Relaxed structures: amorphous Zr50Ti40Nb10 oxide

A learned potential made each cell by melting and quenching, and DFT then relaxed it at 0 K.

A cell of the glass, with its volume free (Nb4O68Ti13Zr16), relaxed in r2SCAN+rVV10:
101
Lattice="10.8105 0 0 0 10.8105 0 0 0 10.8105" pbc="T T T"
O 7.82 0.396 0.004
Zr 2.701 6.304 0.121
Ti 6.216 6.739 0.125
O 6.717 3.212 0.272
O 10.16 10.066 0.342
Nb 5.965 1.325 0.447
O 1.159 4.244 0.586
O 0.902 7.207 0.789
Nb 2.772 2.94 0.886
Zr 8.173 9.231 0.895
O 3.589 4.721 1.194
Ti 10.038 6.647 1.233
O 4.438 2.089 1.303
O 9.438 2.88 1.272
O 4.153 7.188 1.547
Zr 10.573 0.936 1.57
O 6.352 5.357 1.626
O 1.601 1.799 1.727
O 6.782 7.923 1.693
O 6.191 10.467 1.676
Zr 7.827 3.842 2.009
O 9.494 8.063 2.301
O 3.355 9.673 2.289
O 6.879 2.065 2.395
O 9.512 5.327 2.54
Ti 4.734 5.694 2.483
O 8.81 10.484 2.569
Zr 5.152 8.835 2.744
O 0.722 10.299 2.851
Ti 7.249 0.441 3.165
O 10.233 1.794 3.403
O 3.808 4.615 3.676
O 5.345 6.909 3.761
Nb 2.4 9.855 3.871
Zr 10.224 9.047 3.983
O 7.778 4.184 4.11
O 6.314 10.062 4.157
O 1.234 8.424 4.435
O 3.159 0.686 4.479
Zr 9.832 5.143 4.526
O 1.066 5.169 4.471
O 3.98 8.828 4.583
O 8.008 1.192 4.75
O 9.647 7.092 4.887
Ti 9.857 1.525 5.047
O 5.158 2.81 5.16
Nb 2.685 4.603 5.196
O 8.748 9.299 5.442
O 0.029 0.022 5.49
O 10.139 3.318 5.512
Zr 6.372 4.346 5.595
O 7 6.35 5.637
Ti 4.036 1.573 5.784
O 2.481 2.865 5.806
Zr 5.007 7.475 5.755
O 4.513 5.455 5.93
Ti 8.266 7.554 6.111
Zr 7.353 10.688 6.212
O 6.572 8.722 6.346
O 5.462 0.561 6.515
O 2.226 9.938 6.617
O 9.386 5.442 6.985
O 8.86 1.336 7.125
O 7.427 3.728 7.144
O 2.404 5.034 7.055
O 3.293 7.443 7.051
Ti 0.763 0.028 7.35
Zr 9.572 3.383 7.45
O 0.667 1.865 7.564
O 3.604 1.622 7.714
O 5.574 6.988 7.826
O 8.245 7.724 7.957
Zr 2.161 3.267 8.136
Ti 4.017 5.81 8.107
Ti 2.938 8.939 8.062
O 4.933 4.216 8.182
O 4.682 9.487 8.228
O 7.21 10.367 8.27
Ti 6.462 8.545 8.353
O 10.159 10.108 8.391
Ti 4.993 0.607 8.469
O 0.175 7.404 8.614
O 0.214 4.086 8.753
Zr 9.435 6.308 8.898
O 1.711 10.204 8.967
Zr 6.696 3.836 9.124
Zr 8.99 0.775 9.212
O 6.191 1.824 9.171
O 8.707 2.97 9.283
O 2.698 5.128 9.334
O 2.518 8.01 9.716
O 7.273 5.727 9.778
O 2.696 2.5 9.936
Zr 0.513 8.834 9.944
O 4.688 6.386 10.034
O 6.739 8.427 10.151
O 4.75 0.238 10.271
O 10.619 1.64 10.317
Ti 10.477 3.547 10.605
O 9.251 7.717 10.622
O 9.604 5.26 10.729

A cell of the glass, with its volume free (Nb2O67Ti14Zr17), relaxed in r2SCAN+rVV10:
100
Lattice="10.6581 0 0 0 10.6581 0 0 0 10.6581" pbc="T T T"
O 3.046 7.683 0.426
O 7.929 0.588 0.506
O 2.731 0.154 0.559
O 2.239 2.967 0.636
O 7.193 3.125 0.64
Zr 9.135 7.123 0.67
O 5.575 9.894 0.68
O 4.998 4.362 0.815
O 4.789 2.078 0.916
O 0.505 5.202 0.949
O 7.625 8.464 1.186
Zr 0.293 3.18 1.52
Ti 6.919 4.873 1.468
O 5.75 6.521 1.503
Zr 6.369 0.985 1.712
Zr 1.548 7.003 1.653
O 3.198 5.523 1.81
Ti 3.595 3.386 1.925
O 10.422 7.749 1.96
O 8.527 5.743 2.088
O 0.522 1.215 2.18
Ti 2.074 0.355 2.328
O 1.997 9.153 2.391
Nb 6.119 8.183 2.499
O 3.325 1.716 2.874
O 9.578 3.347 3.004
O 1.723 3.756 3.013
O 6.902 4.292 3.158
O 5.88 10.048 3.188
O 7.726 1.185 3.262
O 4.337 7.689 3.285
O 4.264 3.95 3.658
O 1.876 6.852 3.735
O 7.194 7.568 3.775
Ti 3.707 5.744 3.916
Zr 8.833 5.088 4.004
Zr 2.814 8.706 4.213
Ti 9.133 1.989 4.303
O 2.577 0.067 4.354
O 5.467 1.803 4.554
Ti 1.41 3.792 4.768
O 9.599 7.049 4.806
Ti 3.648 1.55 4.89
O 0.02 4.972 4.942
O 5.129 5.89 4.921
Zr 6.776 0.186 4.99
O 8.055 3.059 5.149
Zr 6.023 3.972 5.052
O 0.101 2.477 5.294
O 8.849 0.296 5.36
O 2.519 5.237 5.45
O 7.586 5.427 5.548
Ti 0.664 6.746 5.47
O 1.339 8.539 5.667
Zr 7.818 7.475 5.839
O 2.554 2.71 5.867
O 6.503 8.994 5.912
O 3.872 8.803 5.978
O 3.975 0.622 6.478
O 0.924 0.536 6.706
O 5.022 3.599 6.684
O 6.581 0.976 6.838
O 9.138 8.532 7.006
Zr 2.424 9.79 7.124
Ti 0.679 2.319 7.224
Zr 9.688 10.511 7.183
O 4.01 6.281 7.327
O 0.59 6.619 7.296
Zr 5.026 7.906 7.45
Zr 3.465 4.474 7.576
O 6.87 6.857 7.609
O 9.64 2.04 7.756
O 1.307 4.017 7.78
Ti 5.251 0.869 7.981
O 0.535 9.341 8.301
Ti 10.298 7.801 8.413
O 3.193 8.501 8.432
O 9.342 5.539 8.569
O 5.7 9.706 8.606
O 7.322 3.589 8.746
Ti 7.527 5.438 8.717
O 8.521 0.103 8.812
O 3.497 0.239 8.863
O 1.328 1.717 8.989
O 4.016 2.734 8.982
O 5.291 4.981 9.196
O 6.252 1.482 9.448
Zr 0.523 5.013 9.462
Zr 8.426 2.068 9.584
O 2.704 5.336 9.629
O 8.736 8.199 9.567
O 5.17 7.538 9.773
Ti 2.752 1.647 9.953
Ti 5.623 3.245 9.972
O 0.316 7.032 10.027
Zr 7.307 9.594 10.03
Zr 3.93 9.317 10.17
O 10.044 3.223 10.311
O 7.592 5.774 10.476
Nb 4.229 6.063 10.624

A cell of the glass, with its volume free (Nb4O68Ti13Zr16), relaxed in r2SCAN+rVV10:
101
Lattice="10.6369 0 0 0 10.6369 0 0 0 10.6369" pbc="T T T"
O 6.925 0.665 0.002
O 1.771 2.666 0.039
O 10.131 1.445 0.249
O 4.331 2.623 0.219
Zr 6.319 2.503 0.623
O 1.104 9.13 0.641
O 6.314 4.578 0.7
Zr 3.357 9.122 0.697
O 4.913 7.668 0.975
Nb 0.196 5.771 1.131
Zr 1.304 0.839 1.169
Ti 2.893 3.62 1.236
O 7.661 9.114 1.262
Zr 8.732 0.399 1.355
O 8.969 5.098 1.714
O 7.944 2.259 1.86
O 1.444 4.619 1.871
O 4.954 10.013 2.033
O 2.616 7.583 2.11
O 2.568 2.108 2.338
O 6.969 6.735 2.281
O 10.47 10.503 2.292
O 10.524 7.056 2.437
Nb 6.215 8.454 2.466
O 2.445 10.178 2.537
O 4.012 4.752 2.577
O 5.462 2.214 2.795
Zr 0.9 8.712 2.895
Zr 3.94 0.748 3.279
Ti 8.09 5.574 3.309
O 8.435 0.596 3.638
Zr 3.34 6.58 3.644
O 6.727 4.329 3.655
Ti 4.959 3.818 3.821
O 4.985 7.776 3.915
O 7.143 9.141 3.934
Zr 7.709 2.463 4.05
O 9.146 4.034 4.16
O 10.166 8.9 4.412
O 8.414 6.752 4.562
O 1.916 7.746 4.605
O 3.747 2.66 4.717
O 2.171 5.294 4.786
O 4.934 10.571 4.805
Ti 9.031 10.046 4.982
O 4.729 5.16 5.175
O 2.443 0.725 5.59
Zr 5.952 8.767 5.608
O 6.226 2.343 5.734
O 8.698 2.265 5.796
O 0.9 3.247 5.901
Ti 2.579 3.749 5.878
Ti 9.765 3.855 5.963
O 10.528 5.889 6.032
Ti 1.54 6.652 6.136
O 8.05 9.099 6.297
Zr 4.522 1.241 6.404
O 4.262 7.766 6.443
O 10.145 10.624 6.426
Zr 8.673 6.797 6.55
O 6.567 6.935 6.597
O 8.261 4.831 6.79
O 2.192 9.041 6.872
Ti 1.43 0.166 6.967
O 2.952 5.417 7.03
Nb 5.048 5.812 6.99
O 5.434 9.956 7.184
O 3.479 2.841 7.289
Zr 7.433 2.746 7.546
O 9.547 3.112 7.796
O 5.857 4.437 7.829
O 3.291 0.249 7.956
O 1.259 6.956 7.994
Nb 3.709 8.889 7.979
Ti 9.138 9.82 8.007
O 7.975 0.741 8.073
O 9.447 7.886 8.133
O 1.279 1.558 8.32
O 5.51 1.645 8.384
O 0.45 9.761 8.51
O 1.527 4.168 8.718
O 4.352 6.684 8.712
O 7.349 9.084 8.816
Ti 2.31 5.69 8.958
Ti 6.274 10.598 9.008
Zr 3.185 1.934 9.189
Zr 0.014 2.794 9.353
O 2.603 8.449 9.489
Ti 0.5 8.314 9.61
O 4.84 9.565 9.646
O 7.651 3.213 9.659
O 7.035 6.6 9.801
O 9.376 9.61 10.115
O 10.128 4.497 10.324
Ti 8.142 8.237 10.281
O 1.295 6.527 10.429
O 3.409 4.996 10.491
Zr 8.165 5.036 10.459
Zr 5.157 6.058 10.541
O 2.85 0.367 10.61
O 9.484 7.012 10.563

A cell of the glass, with its volume free (Nb4O70Ti13Zr17), relaxed in r2SCAN+rVV10:
104
Lattice="10.8875 0 0 0 10.8875 0 0 0 10.8875" pbc="T T T"
O 9.8 2.884 0.022
Ti 6.529 0.258 0.125
Ti 10.474 1.034 0.33
Zr 2.887 1.369 0.315
O 8.624 0.067 0.37
O 7.726 7.997 0.441
O 3.328 9.785 0.45
O 8.031 4.546 0.587
O 0.792 5.884 0.715
O 6.959 2.013 0.946
Ti 9.934 4.679 0.851
O 1.211 0.234 0.977
Ti 7.324 6.245 1.047
Ti 3.629 7.904 0.964
O 2.484 3.227 1.076
Ti 10.847 7.467 1.639
O 1.64 8.399 1.599
O 9.826 8.986 1.633
O 3.238 6.184 1.656
Ti 1.968 4.725 1.861
O 9.251 6.208 1.86
O 6.357 10.698 2.015
O 10.105 1.323 2.17
O 5.983 6.193 2.17
O 3.772 1.182 2.411
O 0.091 4.242 2.372
Zr 8.013 1.265 2.519
O 4.103 8.462 2.71
O 8.237 3.271 2.795
O 0.429 6.954 3.33
O 2.91 4.496 3.424
Zr 4.744 10.429 3.361
Zr 4.469 5.934 3.609
O 1.154 10.169 3.646
Zr 2.019 8.389 3.811
O 5.305 3.912 3.908
Zr 0.033 0.725 4.003
Zr 3.54 2.561 4.004
Zr 9.894 5.312 3.967
O 8.953 10.843 4.007
O 1.476 2.187 4.105
O 7.837 5.454 4.127
O 7.043 1.632 4.291
Nb 7.19 3.744 4.309
O 3.509 9.468 4.839
O 6.124 9.921 4.813
O 2.867 6.795 4.886
O 4.265 0.96 4.985
O 9.527 3.488 5.009
O 0.779 5.044 5.095
O 5.313 6.49 5.317
Nb 7.662 10.711 5.42
O 9.788 6.583 5.588
O 0.973 8.337 5.619
Zr 0.859 3.189 5.817
O 10.523 1.377 6.04
O 2.935 3.447 5.952
Ti 0.863 6.673 6.123
O 7.249 3.852 6.283
O 8.547 9.292 6.264
Ti 3.547 10.564 6.336
O 1.929 0.304 6.56
Zr 4.02 7.108 6.717
O 7.644 1.024 6.821
Zr 8.865 2.646 6.898
Zr 8.977 7.575 7.116
O 10.441 4.065 7.381
O 2.203 6.147 7.441
O 3.291 8.974 7.389
O 5.125 3.024 7.506
O 7.377 6.553 7.718
O 1.43 2.585 7.782
O 4.662 0.211 7.882
Zr 3.229 3.891 7.935
O 4.568 5.505 7.945
O 10.826 7.155 7.861
Zr 6.467 4.692 8.048
O 5.38 8.106 8.129
Zr 0.785 0.672 8.186
O 9.937 1.754 8.536
O 8.187 3.654 8.68
Ti 5.204 1.756 8.82
O 8.552 8.49 9.019
Nb 10.878 3.466 9.149
Zr 4.159 9.517 9.293
O 3.52 2.447 9.405
O 1.687 4.51 9.37
Zr 1.061 6.501 9.418
Nb 6.745 7.783 9.402
O 2.255 10.612 9.366
O 6.961 1.369 9.45
O 5.881 3.655 9.827
O 10.194 5.164 9.873
O 6.323 9.718 9.861
O 10.678 10.398 9.933
O 2.455 7.927 9.965
O 0.982 1.873 10.093
O 6.679 6.041 10.1
Ti 7.458 3.064 10.363
O 4.768 0.703 10.546
O 10.831 8.03 10.517
O 4.964 7.872 10.669
Ti 9.189 9.164 10.802
Ti 1.405 9.493 10.79

A cell of the glass, with its volume free (Nb2O67Ti14Zr17), relaxed in r2SCAN+rVV10:
100
Lattice="10.7222 0 0 0 10.7222 0 0 0 10.7222" pbc="T T T"
O 5.937 5.546 0.072
O 6.197 0.478 0.151
O 10.118 2.338 0.16
O 0.304 7.933 0.363
O 0.776 5.276 0.618
Ti 6.025 9.353 0.717
O 6.429 3.166 1.002
Ti 7.492 4.759 1.036
O 4.632 8.217 1.278
O 3.638 5.014 1.395
Ti 9.281 8.235 1.377
O 7.63 9.078 1.481
O 4.152 2.154 1.583
O 1.443 3.182 1.556
O 9.344 6.453 1.635
Zr 1.731 9.038 1.58
O 1.866 0.419 1.826
Ti 5.819 1.541 1.835
Zr 4.972 6.43 1.92
Zr 10.034 2.716 2.165
O 10.501 9.455 2.195
O 8.449 3.962 2.381
O 6.912 5.937 2.37
O 5.351 10.451 2.482
Ti 2.39 1.88 2.597
O 1.934 7.102 2.593
O 9.035 1.006 2.673
Zr 1.724 5.066 2.702
O 10.556 4.624 3.317
O 2.84 9.25 3.324
O 6.378 1.913 3.575
O 0.664 2.104 3.588
Zr 8.88 5.891 3.603
O 8.886 8.137 3.627
Ti 9.409 10.236 3.567
O 2.891 3.652 3.79
O 4.558 6.838 3.859
Nb 4.242 10.405 4.094
O 3.193 1.134 4.152
Zr 2.635 7.579 4.635
O 1.851 5.613 4.795
O 7.925 10.3 4.785
O 0.036 10.666 4.75
O 7.234 6.267 4.942
Ti 7.078 1.257 5.093
O 8.658 2.367 5.248
O 9.678 6.438 5.444
O 5.447 0.293 5.515
Zr 0.032 2.154 5.467
Ti 5.479 6.513 5.516
Ti 3.006 4.018 5.603
O 4.863 4.68 5.646
Zr 8.032 8.175 5.629
O 3.658 9.335 5.584
O 6.021 8.325 5.867
O 1.214 7.93 6.134
O 3.748 6.935 6.183
O 1.816 2.534 6.252
O 10.178 3.905 6.528
Zr 0.631 9.811 6.517
O 9.467 9.155 6.707
O 6.778 2.217 6.825
Zr 0.313 5.828 6.828
O 4.048 2.846 6.883
O 10.227 0.955 7.09
Ti 8.494 3.186 7.1
Ti 5.032 9.761 7.064
O 2.24 5.093 7.157
O 2.274 10.521 7.528
Zr 5.584 4.003 7.555
O 7.62 4.612 7.611
O 6.756 10.115 7.585
O 5.68 6.213 7.664
O 7.925 7.633 7.711
Zr 2.911 1.681 8.029
Zr 3.525 6.464 8.096
O 3.989 8.604 8.223
O 4.67 0.532 8.254
O 10.313 7.054 8.355
Ti 9.241 8.767 8.562
O 8.563 2.187 8.69
O 0.294 9.614 8.676
Zr 6.707 0.945 8.861
Ti 10.004 1.013 8.938
O 0.971 1.768 8.937
O 0.223 4.792 8.97
O 4.201 4.804 9.012
Ti 2.284 9.069 8.982
O 5.789 2.802 9.224
Zr 7.051 6.659 9.213
O 2.027 7.266 9.165
O 8.677 10.443 9.349
O 2.984 2.75 9.856
O 6.244 8.327 9.958
Zr 1.041 3.393 10.229
O 8.505 5.29 10.225
Nb 10.346 6.262 10.196
O 8.776 7.77 10.188
O 2.625 9.646 10.583
Zr 4.601 3.734 10.716

A cell of the glass, with its volume free (Nb4O68Ti13Zr16), relaxed in r2SCAN+rVV10:
101
Lattice="10.7552 0 0 0 10.7552 0 0 0 10.7552" pbc="T T T"
Nb 5.943 6.027 0.037
O 7.195 7.552 0.098
Zr 2.692 8.368 0.117
O 2.643 6.37 0.396
O 8.209 9.713 0.443
O 3.087 1.026 0.659
O 7.49 4.851 0.679
Zr 9.856 0.252 0.806
Ti 1.595 2.086 0.767
Zr 4.705 2.346 0.808
Ti 6.165 9.727 0.836
O 2.865 3.662 1.074
O 4.464 8.969 1.066
O 0.129 3.621 1.265
Ti 7.546 3.23 1.384
O 9.639 6.425 1.54
O 5.606 0.459 1.568
O 5.086 6.357 1.711
O 8.685 1.6 1.766
O 1.996 9.272 1.75
Zr 8.619 8.114 1.943
O 10.174 9.401 2.096
O 0.47 1.177 2.202
O 5.987 3.096 2.249
Zr 3.269 5.433 2.322
Nb 10.415 4.998 2.426
O 6.756 8.7 2.416
Zr 3.651 10.482 2.514
O 1.326 5.651 2.761
O 3.833 1.736 2.863
O 8.728 3.823 2.954
Ti 9.833 2.175 3.18
Ti 0.855 9.506 3.504
O 7.018 6.08 3.643
Zr 5.502 7.538 3.593
O 4.154 4.53 3.755
O 3.472 7.103 3.751
O 4.835 9.549 3.912
O 0.32 3.377 4.04
O 8.943 8.024 4.011
O 2.278 10.371 4.034
Zr 4.832 2.74 4.278
O 9.807 5.585 4.419
O 0.931 7.828 4.369
O 8.994 1.53 4.548
Ti 7.848 4.957 4.701
O 5.979 1.071 4.891
O 10.528 10.172 4.906
O 6.71 3.517 4.979
Ti 10.064 7.343 5.136
Ti 2.557 6.873 5.439
O 1.76 5.256 5.495
O 5.967 7.871 5.525
Zr 5.734 9.917 5.749
Nb 0.257 4.133 5.778
O 7.805 10.245 5.837
Zr 7.552 1.883 5.95
O 3.675 2.563 5.871
O 9.099 3.737 6.11
O 7.461 5.754 6.367
O 3.954 6.562 6.442
Nb 9.555 10.19 6.509
O 9.836 8.303 6.773
O 10.424 5.789 6.909
O 1.665 7.803 6.926
O 1.042 2.916 6.999
O 4.093 9.781 6.975
O 9.066 1.229 7.314
O 6.099 0.587 7.433
Zr 5.714 6.475 7.357
O 4.995 4.264 7.549
O 0.407 10.7 7.637
Zr 3.151 2.954 7.668
Zr 2.107 9.621 7.839
Zr 8.726 4.887 7.945
O 2.801 0.901 8.043
O 7.297 2.841 7.957
O 6.664 8.145 8.042
Ti 0.232 7.109 8.303
Ti 4.543 0.188 8.514
O 2.804 4.821 8.556
O 8.607 9.89 8.561
Zr 0.039 1.832 8.699
O 9.837 3.606 8.808
Ti 5.908 3.635 8.925
O 6.923 5.305 8.947
O 9.155 6.968 8.872
Zr 7.525 0.933 9.032
O 4.619 2.119 9.138
Ti 7.948 8.334 9.217
O 4.925 6.76 9.423
O 1.13 8.463 9.363
O 3.456 9.584 9.402
O 0.603 5.832 9.483
O 1.571 2.941 9.754
O 5.994 10.42 9.796
O 9.208 1.375 9.948
Ti 2.015 4.831 10.071
O 0.731 0.738 10.423
O 6.748 2.31 10.586
O 5.023 4.261 10.558
